Relaxed structures from a DFT study of the I2 stacking fault on (0001) in a random wurtzite Ga0.75Al0.25N alloy

They can include metastable forms and reference structures, such as a clean host or a free molecule. Learned potentials proposed many of the starting structures, and made any amorphous part.

The alloy (18 Al, 54 Ga and 72 N atoms), relaxed in r2SCAN:
144
Lattice="9.4899 -5.479 0 0 10.9579 0 1.5816 -0.9132 15.4326" pbc="T T T"
Ga 3.157 -1.819 0.314
Ga 6.314 -1.822 0.333
Ga 9.481 -1.835 0.327
Ga 1.564 0.897 0.309
Ga 4.744 0.912 0.327
Ga 7.91 0.928 0.332
Ga 3.174 3.658 0.327
Al 6.335 3.658 0.314
Al 9.496 3.657 0.311
Ga 1.587 6.398 0.325
Al 4.754 6.385 0.316
Ga 7.909 6.382 0.309
N 6.334 3.641 2.21
N 9.542 3.664 2.215
N 4.753 6.398 2.21
N 7.914 -4.56 2.255
N 3.174 -1.776 2.278
N 6.319 -1.772 2.291
N 9.436 -1.808 2.278
N 1.569 0.868 2.261
N 4.734 0.873 2.277
N 7.91 0.877 2.279
N 3.152 3.647 2.27
N 1.589 6.39 2.267
Ga 6.329 -3.635 2.88
Ga 9.495 -3.649 2.904
Al 4.745 -0.909 2.892
Al 7.892 -0.905 2.904
Ga 3.148 1.812 2.901
Ga 6.32 1.817 2.894
Ga 9.491 1.829 2.892
Ga 1.562 4.56 2.914
Ga 4.754 4.567 2.879
Ga 7.926 4.554 2.865
Ga 3.176 7.319 2.878
Al 1.59 10.037 2.868
N 6.344 -3.645 4.83
N 4.785 -0.886 4.792
N 7.899 -0.858 4.816
N 9.492 1.774 4.847
N 4.747 4.559 4.829
N 7.921 4.554 4.815
N 3.174 7.296 4.827
N 1.591 10.036 4.767
N 9.533 -3.624 4.856
N 6.314 1.79 4.851
N 3.109 1.854 4.855
N 1.53 4.543 4.873
Ga 9.509 -5.477 5.452
Ga 4.752 -2.724 5.457
Ga 7.925 -2.71 5.467
Ga 3.17 0 5.454
Al 6.324 0 5.457
Al 9.474 -0.013 5.467
Ga 4.731 2.727 5.485
Ga 7.909 2.724 5.466
Al 1.575 2.754 5.494
Ga 3.148 5.464 5.472
Ga 6.338 5.479 5.46
Ga 1.58 8.213 5.454
N 9.508 -5.477 7.399
N 4.743 -2.738 7.404
N 7.952 -2.708 7.423
N 3.197 0.02 7.41
N 6.273 0.026 7.362
N 9.48 -0.046 7.37
N 4.695 2.713 7.449
N 7.909 2.74 7.413
N 1.582 2.785 7.401
N 3.163 5.427 7.427
N 6.336 5.481 7.408
N 1.585 8.217 7.401
Ga 7.925 -4.556 8.048
Ga 6.33 -1.812 8.031
Al 9.506 -1.821 8.033
Ga 1.596 0.93 8.047
Al 4.737 0.911 8.044
Ga 7.896 0.896 8.022
Al 3.152 3.64 8.043
Ga 6.31 3.643 8.042
Ga 1.573 6.379 8.037
Ga 4.741 6.388 8.042
Ga 3.163 -1.816 8.058
Ga 9.496 3.656 8.062
N 9.498 -1.823 9.928
N 4.695 0.877 9.949
N 3.154 3.652 9.935
N 7.963 -4.592 10
N 3.126 -1.804 10.013
N 6.323 -1.831 9.973
N 1.585 0.868 10.005
N 7.899 0.911 9.969
N 6.327 3.646 9.983
N 9.532 3.677 10.019
N 1.578 6.449 9.989
N 4.751 6.401 9.988
Al 9.51 -5.485 10.62
Ga 4.731 -2.727 10.632
Ga 7.916 -2.741 10.608
Al 3.151 -0.009 10.613
Ga 6.31 0 10.614
Ga 9.494 0.004 10.605
Ga 1.579 2.726 10.605
Ga 4.734 2.725 10.599
Ga 7.924 2.745 10.612
Ga 3.157 5.481 10.606
Ga 6.34 5.48 10.616
Al 1.586 8.235 10.615
N 9.523 -5.457 12.524
N 3.123 -0.025 12.524
N 4.746 2.727 12.547
N 1.625 8.241 12.512
N 4.741 -2.69 12.589
N 7.866 -2.715 12.559
N 6.32 -0.04 12.563
N 9.495 0 12.55
N 1.575 2.694 12.555
N 7.918 2.739 12.556
N 3.167 5.477 12.553
N 6.331 5.482 12.556
Ga 7.921 -4.559 13.186
Al 3.159 -1.818 13.164
Al 6.317 -1.826 13.179
Ga 9.485 -1.834 13.184
Al 1.586 0.9 13.156
Ga 4.725 0.891 13.177
Ga 7.9 0.906 13.194
Ga 3.155 3.643 13.184
Ga 6.33 3.651 13.199
Ga 9.514 3.657 13.184
Ga 1.587 6.412 13.185
Ga 4.75 6.408 13.195
N 6.323 -1.821 15.071
N 9.483 -1.819 15.123
N 1.574 0.91 15.057
N 4.735 0.91 15.122
N 7.903 0.957 15.143
N 9.498 3.606 15.146
N 3.161 3.652 15.126
N 1.587 6.437 15.136
N 4.789 6.371 15.145
N 7.879 6.374 15.139
N 3.122 9.105 15.069
N 6.371 3.672 15.156

The alloy (18 Al, 54 Ga and 72 N atoms), relaxed in r2SCAN:
144
Lattice="9.4899 -5.479 0 0 10.9579 0 -1.5816 -0.9132 15.4327" pbc="T T T"
Ga 7.906 -4.576 0.308
Ga 3.157 -1.816 0.316
Ga 6.31 -1.823 0.336
Ga 1.561 0.899 0.312
Ga 4.746 0.91 0.325
Ga 7.911 0.924 0.333
Ga -0.009 3.643 0.326
Ga 3.177 3.654 0.324
Al 6.338 3.657 0.313
Ga 1.589 6.4 0.323
Al 4.755 6.387 0.317
Al 0.007 9.139 0.311
N 6.34 3.636 2.21
N 4.755 6.401 2.212
N 0.055 9.151 2.215
N 7.905 -4.561 2.251
N 3.17 -1.77 2.279
N 6.309 -1.772 2.294
N 1.563 0.876 2.266
N 4.74 0.87 2.273
N 7.917 0.869 2.281
N 3.159 3.639 2.267
N -0.051 3.671 2.277
N 1.594 6.393 2.264
Ga 6.327 -3.633 2.892
Al 1.589 -0.913 2.878
Al 4.737 -0.905 2.905
Al 7.888 -0.916 2.903
Ga -0.009 1.831 2.907
Ga 3.153 1.805 2.9
Ga 6.327 1.81 2.891
Ga 1.57 4.56 2.896
Ga 4.759 4.566 2.872
Ga 7.927 4.555 2.867
Ga 0.005 7.312 2.881
Ga 3.179 7.325 2.878
N 6.366 -3.623 4.847
N 1.621 -0.887 4.782
N 4.734 -0.86 4.816
N 7.855 -0.938 4.813
N 6.327 1.772 4.847
N 1.578 4.557 4.843
N 4.758 4.56 4.819
N 7.921 4.557 4.817
N 0.004 7.3 4.83
N 3.183 7.315 4.829
N 3.15 1.785 4.855
N -0.051 1.856 4.858
Ga 4.762 -2.71 5.468
Al 7.901 -2.719 5.48
Ga 0.016 0.004 5.462
Al 3.16 -0.004 5.457
Al 6.316 -0.019 5.456
Ga 1.57 2.726 5.493
Ga 4.746 2.725 5.464
Ga 7.902 2.729 5.466
Ga -0.026 5.461 5.465
Ga 3.171 5.481 5.463
Ga 6.341 5.488 5.459
Ga 1.587 8.233 5.452
N 4.789 -2.708 7.424
N 7.909 -2.69 7.39
N 0.039 0.022 7.416
N 3.112 0.024 7.361
N 6.321 -0.048 7.361
N 4.748 2.741 7.412
N 7.911 2.736 7.411
N -0.004 5.426 7.422
N 3.173 5.481 7.41
N 6.344 5.485 7.405
N 1.58 8.219 7.4
N 1.535 2.711 7.455
Ga 7.925 -4.545 8.046
Ga 3.166 -1.814 8.031
Al 6.344 -1.821 8.031
Al 1.578 0.91 8.048
Ga 4.736 0.895 8.017
Ga 7.898 0.898 8.04
Al -0.011 3.64 8.041
Ga 3.149 3.643 8.044
Ga 1.575 6.387 8.039
Ga 6.332 3.658 8.064
Ga 4.76 6.403 8.051
Ga 0.001 9.142 8.059
N 6.334 -1.823 9.926
N -0.01 3.652 9.934
N 7.911 -4.609 10.004
N 3.159 -1.832 9.972
N 1.532 0.877 9.951
N 4.736 0.91 9.966
N 7.904 0.968 9.991
N 3.163 3.646 9.984
N 6.368 3.677 10.021
N 1.585 6.401 9.985
N 4.798 6.367 10.002
N -0.038 9.154 10.014
Ga 7.905 -2.753 10.605
Ga 4.752 -2.74 10.608
Al -0.013 -0.008 10.613
Ga 3.147 0 10.614
Ga 6.33 0.003 10.606
Ga 1.57 2.725 10.599
Ga 4.76 2.744 10.612
Al 7.912 2.755 10.614
Ga -0.007 5.481 10.607
Ga 3.175 5.48 10.616
Al 6.346 5.474 10.62
Ga 1.567 8.231 10.631
N -0.041 -0.024 12.523
N 1.583 2.727 12.548
N 7.952 2.762 12.512
N 6.36 5.501 12.524
N 7.902 -2.785 12.555
N 4.702 -2.714 12.558
N 3.157 -0.041 12.563
N 6.332 0 12.551
N 4.755 2.738 12.556
N 0.004 5.477 12.554
N 3.167 5.482 12.556
N 1.577 8.268 12.589
Al 7.913 -4.579 13.157
Al 3.154 -1.826 13.178
Ga 6.321 -1.834 13.184
Ga 1.562 0.89 13.177
Ga 4.738 0.906 13.195
Ga 7.913 0.933 13.185
Ga -0.008 3.643 13.185
Ga 3.167 3.651 13.2
Ga 6.35 3.658 13.183
Ga 1.587 6.409 13.196
Ga 4.757 6.4 13.185
Al -0.005 9.141 13.165
N 7.899 -4.569 15.057
N 3.159 -1.822 15.069
N 6.318 -1.821 15.124
N 1.572 0.907 15.122
N 4.742 0.956 15.143
N 7.914 0.959 15.138
N 6.335 3.606 15.145
N -0.001 3.652 15.127
N 1.627 6.373 15.145
N 4.714 6.375 15.137
N -0.041 9.108 15.069
N 3.209 3.673 15.158

The alloy (18 Al, 54 Ga and 72 N atoms), relaxed in r2SCAN:
144
Lattice="9.4899 -5.479 0 0 10.9579 0 0 1.8263 15.4324" pbc="T T T"
Ga 6.315 -1.824 0.332
Ga 9.483 -1.837 0.322
Ga 1.567 0.896 0.309
Ga 4.749 0.912 0.326
Ga 7.908 0.929 0.335
Ga 3.174 3.659 0.327
Al 6.335 3.661 0.314
Ga 1.583 6.402 0.327
Al 4.752 6.384 0.318
Ga 7.908 6.378 0.309
Al 0.005 9.136 0.313
Ga 3.157 9.139 0.314
N 6.331 3.647 2.209
N 4.747 6.396 2.213
N 0.05 9.146 2.216
N 6.323 -1.777 2.29
N 9.443 -1.814 2.271
N 1.579 0.868 2.263
N 4.747 0.871 2.275
N 7.906 0.878 2.284
N 3.149 3.648 2.27
N 1.58 6.399 2.27
N 7.911 6.388 2.255
N 3.173 9.182 2.277
Al 4.748 -0.912 2.883
Al 7.9 -0.91 2.893
Ga 0.006 1.823 2.891
Ga 3.163 1.812 2.896
Ga 6.321 1.828 2.904
Ga 9.482 1.835 2.904
Ga 7.923 4.548 2.878
Ga 1.56 4.568 2.907
Ga 4.749 4.567 2.888
Ga 3.172 7.32 2.883
Ga 6.326 7.318 2.877
Al 1.59 10.035 2.869
N 4.76 -0.906 4.781
N 7.948 -0.883 4.797
N 0.014 1.821 4.836
N 3.202 1.854 4.847
N 4.737 4.529 4.844
N 7.914 4.506 4.836
N 3.166 7.299 4.833
N 6.337 7.298 4.825
N 1.585 10.031 4.769
N 9.438 1.809 4.865
N 6.316 1.885 4.868
N 1.528 4.596 4.859
Ga 3.165 -0.001 5.444
Ga 7.92 -2.723 5.456
Ga 6.34 0.018 5.455
Al 9.473 0.013 5.478
Al 4.743 2.747 5.475
Al 7.899 2.728 5.476
Ga 1.592 2.75 5.481
Ga 3.152 5.468 5.484
Ga 6.334 5.463 5.46
Ga 1.565 8.207 5.464
Ga 4.753 8.226 5.459
Ga 0.005 10.94 5.453
N 7.924 -2.732 7.402
N 3.16 -0.007 7.393
N 6.369 0.025 7.414
N 9.485 0.044 7.39
N 7.902 2.694 7.376
N 1.618 2.763 7.431
N 4.693 2.769 7.375
N 3.116 5.451 7.449
N 6.332 5.479 7.409
N 1.581 8.167 7.42
N 4.754 8.222 7.406
N 0.008 10.949 7.401
Ga 4.747 0.923 8.024
Al 7.921 0.916 8.029
Ga 6.318 3.637 8.026
Ga 9.483 3.637 8.042
Al 1.568 6.379 8.035
Ga 4.731 6.383 8.038
Ga 3.158 9.124 8.042
Ga 6.34 -1.817 8.051
Ga 1.584 0.921 8.057
Ga 0.013 3.673 8.052
Al 3.158 3.653 8.055
Ga 7.918 6.397 8.057
N 7.914 0.916 9.925
N 1.571 6.392 9.93
N 6.38 -1.852 10.002
N 1.546 0.935 10.013
N 4.741 0.908 9.968
N 0.002 3.61 10.009
N 3.114 3.62 9.956
N 6.318 3.652 9.972
N 9.487 3.709 9.992
N 4.745 6.387 9.98
N 7.952 6.418 10.016
N 3.168 9.14 9.987
Al 7.927 -2.745 10.621
Ga 3.15 0.013 10.631
Ga 6.333 -0.001 10.609
Ga 9.486 -0.012 10.605
Al 1.569 2.731 10.614
Ga 4.729 2.739 10.614
Ga 7.912 2.742 10.605
Ga 3.152 5.467 10.599
Ga 6.343 5.487 10.611
Ga 1.575 8.22 10.606
Ga 4.758 8.219 10.616
Al 0.005 10.975 10.614
N 7.941 -2.718 12.524
N 1.541 2.715 12.524
N 7.914 2.739 12.55
N 3.164 5.468 12.547
N 0.043 10.98 12.511
N 3.159 0.049 12.589
N 6.284 0.025 12.559
N 9.484 -0.046 12.556
N 4.739 2.698 12.563
N 6.337 5.48 12.555
N 1.585 8.217 12.553
N 4.748 8.221 12.556
Ga 6.339 -1.82 13.186
Al 1.577 0.922 13.165
Al 4.736 0.913 13.179
Ga 7.903 0.906 13.184
Al 0.005 3.639 13.156
Ga 3.144 3.63 13.176
Ga 6.32 3.646 13.193
Ga 1.573 6.383 13.184
Ga 4.748 6.391 13.199
Ga 7.932 6.397 13.184
Ga 3.168 9.148 13.195
Ga 0.005 9.151 13.185
N 9.483 -1.832 15.058
N 4.742 0.917 15.072
N 7.902 0.922 15.123
N 3.156 3.65 15.122
N 6.323 3.699 15.141
N 7.916 6.344 15.144
N 1.58 6.394 15.126
N 3.206 9.11 15.145
N 6.296 9.112 15.139
N 0.003 9.177 15.136
N 1.54 11.844 15.069
N 4.788 6.412 15.156

The alloy (18 Al, 54 Ga and 72 N atoms), relaxed in r2SCAN:
144
Lattice="9.4899 -5.479 0 0 10.9579 0 -1.5816 0.9132 15.4322" pbc="T T T"
Ga 3.157 -1.818 0.315
Ga 6.315 -1.822 0.334
Ga 1.564 0.899 0.311
Ga 4.749 0.911 0.32
Ga 7.91 0.926 0.33
Ga -0.007 3.643 0.32
Ga 3.175 3.655 0.324
Al 6.335 3.657 0.314
Ga 1.585 6.4 0.323
Al 4.752 6.385 0.315
Ga 7.907 6.383 0.308
Al 0.005 9.137 0.312
N 6.334 3.637 2.213
N 4.747 6.398 2.208
N 0.049 9.149 2.215
N 7.908 -4.558 2.253
N 3.17 -1.773 2.28
N 6.322 -1.771 2.295
N 1.571 0.874 2.266
N 4.748 0.868 2.266
N 7.914 0.871 2.276
N 3.155 3.639 2.267
N -0.047 3.668 2.266
N 1.583 6.392 2.266
Ga 6.321 -3.635 2.882
Al 1.584 -0.915 2.874
Al 4.745 -0.909 2.891
Al 7.905 -0.911 2.903
Ga 0 1.833 2.904
Ga 3.166 1.802 2.898
Ga 6.329 1.811 2.899
Ga 1.567 4.559 2.902
Ga 4.752 4.566 2.879
Ga 7.921 4.559 2.868
Ga -0.004 7.314 2.893
Ga 3.17 7.32 2.88
N 6.322 -3.638 4.828
N 1.575 -0.908 4.772
N 4.751 -0.871 4.789
N 7.956 -0.891 4.811
N 3.212 1.794 4.848
N 1.546 4.537 4.848
N 4.741 4.557 4.826
N 7.905 4.567 4.814
N -0.047 7.289 4.844
N 3.154 7.302 4.827
N 6.336 1.776 4.859
N 0.004 1.879 4.852
Ga 3.17 -1.812 5.438
Ga 6.338 -1.798 5.45
Ga 7.91 -4.558 5.458
Ga 1.584 0.918 5.463
Al 4.764 0.902 5.451
Al 7.906 0.897 5.458
Ga 3.152 3.635 5.468
Ga 6.329 3.634 5.459
Al -0.008 3.666 5.468
Ga 1.563 6.384 5.463
Ga 4.744 6.39 5.465
Ga 0.002 9.133 5.453
N 7.906 -4.557 7.402
N 3.168 -1.826 7.389
N 6.338 -1.778 7.409
N 4.794 0.885 7.354
N 7.912 0.866 7.374
N 1.581 0.959 7.417
N 3.115 3.618 7.423
N 0.033 3.679 7.381
N 6.323 3.651 7.406
N 1.534 6.371 7.417
N 4.739 6.387 7.411
N 0.003 9.142 7.401
Ga 4.762 -2.732 8.041
Ga 7.922 -2.723 8.042
Ga 3.175 0.012 8.02
Al 6.34 0.01 8.015
Al 1.555 2.745 8.039
Ga 4.733 2.721 8.023
Ga 7.912 2.721 8.031
Al -0.016 5.47 8.016
Ga 3.144 5.466 8.035
Ga 1.585 8.214 8.034
Ga 0.003 0.012 8.057
Ga 6.331 5.479 8.06
N 6.331 0.007 9.914
N 1.518 2.707 9.946
N -0.012 5.48 9.915
N 4.803 -2.767 9.997
N 7.91 -2.788 10.004
N -0.038 0.023 10.015
N 3.163 -0.005 9.965
N 4.735 2.738 9.971
N 7.911 2.796 9.986
N 3.163 5.471 9.978
N 6.372 5.502 10.021
N 1.592 8.227 9.982
Al 6.347 -3.66 10.626
Ga 1.57 -0.9 10.628
Ga 4.754 -0.914 10.605
Ga 7.904 -0.926 10.595
Al -0.018 1.817 10.623
Ga 3.141 1.828 10.607
Ga 6.332 1.832 10.601
Ga 1.566 4.554 10.595
Ga 4.76 4.572 10.613
Al 7.914 4.581 10.621
Ga -0.002 7.307 10.602
Ga 3.18 7.305 10.614
N 6.359 -3.631 12.527
N 7.901 -0.958 12.548
N -0.042 1.801 12.528
N 6.333 1.827 12.547
N 1.581 4.555 12.544
N 7.951 4.588 12.516
N 0.005 7.303 12.549
N 1.577 -0.864 12.588
N 4.702 -0.888 12.555
N 3.155 1.786 12.558
N 4.754 4.567 12.556
N 3.167 7.308 12.555
Al 7.912 -2.751 13.156
Ga 4.756 -2.731 13.186
Al -0.004 0.008 13.167
Al 3.154 0 13.175
Ga 6.321 -0.007 13.179
Ga 1.562 2.718 13.175
Ga 4.737 2.732 13.189
Ga 7.914 2.758 13.183
Ga -0.009 5.47 13.18
Ga 3.166 5.478 13.198
Ga 6.349 5.484 13.186
Ga 1.586 8.235 13.193
N 7.901 -2.743 15.055
N 3.161 0.003 15.068
N 6.32 0.007 15.118
N 1.574 2.735 15.12
N 4.743 2.784 15.137
N 7.913 2.785 15.135
N 6.333 5.433 15.147
N 0 5.479 15.122
N 1.624 8.199 15.144
N 4.713 8.202 15.138
N -0.041 10.933 15.071
N 3.208 5.498 15.155

The alloy (18 Al, 54 Ga and 72 N atoms), relaxed in r2SCAN:
144
Lattice="9.4899 -5.479 0 0 10.9579 0 0 -1.8263 15.4319" pbc="T T T"
Ga 7.908 -4.576 0.308
Ga 3.157 -1.817 0.315
Ga 6.315 -1.822 0.334
Ga 9.483 -1.836 0.32
Ga 1.565 0.899 0.31
Ga 4.749 0.91 0.32
Ga 7.91 0.927 0.331
Ga 3.175 3.656 0.324
Al 6.336 3.657 0.316
Ga 1.586 6.4 0.324
Al 4.752 6.385 0.315
Al 0.005 9.138 0.312
N 6.334 3.637 2.214
N 4.747 6.398 2.207
N 0.049 9.151 2.215
N 7.911 -4.559 2.252
N 3.17 -1.771 2.28
N 6.322 -1.773 2.296
N 9.444 -1.812 2.267
N 1.572 0.874 2.264
N 4.746 0.868 2.265
N 7.913 0.872 2.278
N 3.154 3.64 2.268
N 1.586 6.394 2.267
Ga 6.323 -3.638 2.879
Al 1.585 -0.914 2.875
Al 4.745 -0.909 2.894
Al 7.905 -0.912 2.902
Ga 0.003 1.83 2.905
Ga 3.164 1.803 2.896
Ga 6.324 1.811 2.9
Ga 9.488 1.837 2.889
Ga 1.565 4.56 2.903
Ga 4.752 4.566 2.878
Ga 7.921 4.559 2.871
Ga 3.173 7.323 2.881
N 6.327 -3.645 4.823
N 1.575 -0.906 4.772
N 4.754 -0.873 4.794
N 7.956 -0.89 4.809
N 3.206 1.799 4.844
N 9.446 1.812 4.838
N 4.742 4.558 4.824
N 7.904 4.568 4.819
N 3.161 7.312 4.828
N 6.324 1.774 4.86
N 0.009 1.874 4.854
N 1.541 4.542 4.852
Ga 6.343 -1.806 5.444
Al 7.904 0.902 5.44
Ga 7.915 -4.558 5.469
Ga 3.168 -1.804 5.451
Al 9.478 -1.817 5.467
Ga 1.589 0.915 5.473
Al 4.749 0.9 5.454
Ga 3.151 3.641 5.464
Ga 6.327 3.631 5.46
Ga 1.569 6.393 5.458
Ga 4.747 6.39 5.462
Ga 0.003 9.132 5.454
N 7.905 0.91 7.342
N 7.919 -4.525 7.423
N 6.374 -1.85 7.4
N 9.487 -1.869 7.38
N 3.166 -1.775 7.408
N 1.618 0.935 7.437
N 4.698 0.876 7.36
N 3.113 3.629 7.417
N 6.322 3.644 7.407
N 1.582 6.402 7.406
N 4.749 6.386 7.407
N 0.004 9.144 7.397
Ga 4.752 -2.73 8.025
Al 7.923 -2.735 8.026
Al 3.155 0.007 8.039
Ga 6.317 -0.002 8.01
Ga 9.482 -0.011 8.024
Al 1.562 2.737 8.024
Ga 4.725 2.718 8.021
Ga 7.916 2.732 8.043
Ga 3.16 5.471 8.04
Ga 0.012 0.011 8.057
Ga 6.343 5.478 8.05
Ga 1.59 8.233 8.053
N 7.913 -2.734 9.923
N 3.107 -0.031 9.945
N 1.566 2.745 9.921
N 4.742 -2.745 9.97
N 0.001 -0.05 10.015
N 6.316 0.008 9.96
N 9.486 0.061 9.98
N 4.743 2.73 9.967
N 7.954 2.761 10.008
N 6.384 5.448 10.003
N 3.17 5.487 9.986
N 1.546 8.244 10.012
Ga 6.334 -3.656 10.608
Ga 9.485 -3.666 10.602
Al 1.569 -0.922 10.623
Ga 4.727 -0.91 10.606
Ga 7.91 -0.905 10.598
Ga 3.147 1.816 10.594
Ga 6.342 1.836 10.609
Ga 1.573 4.571 10.603
Ga 4.758 4.562 10.612
Al 7.928 4.554 10.627
Al 0.006 7.323 10.617
Ga 3.15 7.319 10.631
N 1.542 -0.939 12.528
N 7.913 -0.913 12.544
N 3.164 1.815 12.543
N 1.584 4.564 12.55
N 7.941 4.584 12.528
N 0.043 7.328 12.512
N 9.484 -3.699 12.552
N 6.284 -3.629 12.558
N 4.739 -0.954 12.557
N 6.337 1.827 12.552
N 4.748 4.567 12.553
N 3.158 7.354 12.589
Al 4.736 -2.739 13.175
Ga 7.903 -2.746 13.179
Al 0.004 -0.014 13.155
Ga 3.145 -0.022 13.174
Ga 6.319 -0.006 13.189
Ga 1.573 2.73 13.181
Ga 4.748 2.737 13.198
Ga 7.931 2.742 13.186
Ga 0.004 5.498 13.183
Ga 3.168 5.495 13.193
Ga 6.337 5.485 13.185
Al 1.578 8.226 13.167
N 9.483 -5.483 15.055
N 4.742 -2.737 15.068
N 7.901 -2.732 15.119
N 3.156 -0.004 15.119
N 6.324 0.045 15.137
N 1.582 2.74 15.123
N 7.915 2.693 15.147
N 0.005 5.525 15.135
N 3.206 5.459 15.143
N 6.296 5.461 15.138
N 1.541 8.193 15.071
N 4.79 2.758 15.155

The alloy (18 Al, 54 Ga and 72 N atoms), relaxed in r2SCAN:
144
Lattice="9.4899 -5.479 0 0 10.9579 0 1.5816 0.9132 15.4321" pbc="T T T"
Ga 6.314 -1.822 0.335
Ga 9.483 -1.836 0.32
Ga 1.565 0.899 0.311
Ga 4.749 0.911 0.32
Ga 7.911 0.926 0.33
Ga 3.176 3.656 0.323
Al 6.336 3.656 0.315
Al 9.495 3.658 0.312
Ga 1.586 6.399 0.323
Al 4.752 6.386 0.315
Ga 7.907 6.382 0.308
Ga 3.157 9.14 0.316
N 6.334 3.635 2.212
N 9.537 3.67 2.215
N 4.745 6.398 2.207
N 6.32 -1.773 2.297
N 9.445 -1.811 2.267
N 1.571 0.875 2.266
N 4.746 0.87 2.266
N 7.915 0.872 2.277
N 3.157 3.64 2.266
N 1.586 6.391 2.266
N 7.908 6.397 2.254
N 3.17 9.186 2.28
Ga 9.488 -3.647 2.903
Al 4.743 -0.906 2.894
Al 7.904 -0.912 2.899
Ga 3.165 1.807 2.898
Ga 6.328 1.81 2.9
Ga 9.491 1.834 2.892
Ga 1.57 4.559 2.905
Ga 4.753 4.566 2.877
Ga 7.919 4.555 2.872
Ga 3.17 7.321 2.881
Ga 6.319 7.319 2.881
Al 1.584 10.042 2.871
N 4.749 -0.863 4.795
N 7.952 -0.893 4.804
N 3.206 1.804 4.848
N 9.454 1.807 4.843
N 4.747 4.56 4.821
N 7.9 4.559 4.821
N 3.154 7.308 4.828
N 6.318 7.312 4.827
N 1.571 10.049 4.766
N 9.489 -3.602 4.852
N 6.335 1.771 4.859
N 1.551 4.536 4.854
Ga 6.336 -1.803 5.437
Al 7.913 0.895 5.445
Ga 3.166 9.154 5.44
Al 9.48 -1.812 5.459
Ga 1.582 0.917 5.452
Al 4.755 0.912 5.456
Ga 3.163 3.644 5.48
Ga 6.322 3.625 5.468
Ga 9.493 3.65 5.454
Ga 1.571 6.383 5.477
Ga 4.738 6.389 5.469
Ga 7.909 6.395 5.46
N 7.958 0.884 7.35
N 6.33 -1.826 7.389
N 9.496 -1.778 7.364
N 1.58 0.923 7.397
N 4.747 0.961 7.361
N 6.282 3.616 7.422
N 3.201 3.677 7.442
N 9.491 3.655 7.402
N 1.587 6.351 7.44
N 4.697 6.369 7.42
N 7.901 6.386 7.407
N 3.163 9.146 7.391
Ga 7.926 -2.731 8.034
Ga 3.173 0.02 8.043
Ga 6.333 0.015 8.009
Al 9.496 0 8.018
Al 4.728 2.732 8.042
Ga 7.903 2.719 8.019
Ga 1.582 2.757 8.041
Al 3.154 5.473 8.04
Ga 6.309 5.464 8.034
Ga 1.587 8.212 8.043
Ga 4.745 8.217 8.03
Ga 9.495 5.482 8.059
N 9.489 0.001 9.916
N 4.685 2.701 9.948
N 3.154 5.481 9.934
N 7.964 -2.767 9.991
N 3.126 0.027 10.004
N 6.322 -0.004 9.956
N 1.577 2.692 10.004
N 7.9 2.737 9.969
N 6.326 5.469 9.978
N 9.534 5.503 10.02
N 4.753 8.229 9.979
N 1.584 8.28 9.996
Al 9.506 -3.66 10.627
Ga 4.731 -0.898 10.624
Ga 7.912 -0.916 10.603
Al 3.144 1.818 10.619
Ga 6.307 1.826 10.608
Ga 9.496 1.83 10.601
Ga 4.733 4.549 10.598
Ga 1.575 4.552 10.599
Ga 7.925 4.57 10.612
Ga 3.161 7.31 10.609
Ga 6.341 7.305 10.61
Al 1.589 10.064 10.621
N 9.521 -3.63 12.527
N 3.121 1.802 12.526
N 9.497 1.826 12.546
N 4.747 4.553 12.546
N 1.627 10.07 12.515
N 4.741 -0.863 12.584
N 7.864 -0.889 12.554
N 6.32 1.785 12.558
N 1.575 4.52 12.55
N 7.919 4.566 12.555
N 3.169 7.305 12.553
N 6.331 7.308 12.552
Ga 7.918 -2.731 13.185
Al 3.16 0.009 13.167
Al 6.317 0 13.175
Ga 9.484 -0.008 13.179
Al 1.585 2.727 13.156
Ga 4.726 2.716 13.175
Ga 7.902 2.732 13.189
Ga 3.155 5.469 13.18
Ga 6.331 5.478 13.197
Ga 9.513 5.484 13.186
Ga 1.588 8.238 13.183
Ga 4.751 8.237 13.193
N 7.877 -2.756 15.138
N 6.324 0.003 15.068
N 9.482 0.006 15.119
N 1.574 2.735 15.056
N 4.737 2.734 15.12
N 7.906 2.784 15.137
N 9.497 5.433 15.147
N 3.163 5.479 15.122
N 4.788 8.199 15.143
N 1.587 8.264 15.135
N 3.123 10.933 15.071
N 6.372 5.499 15.155
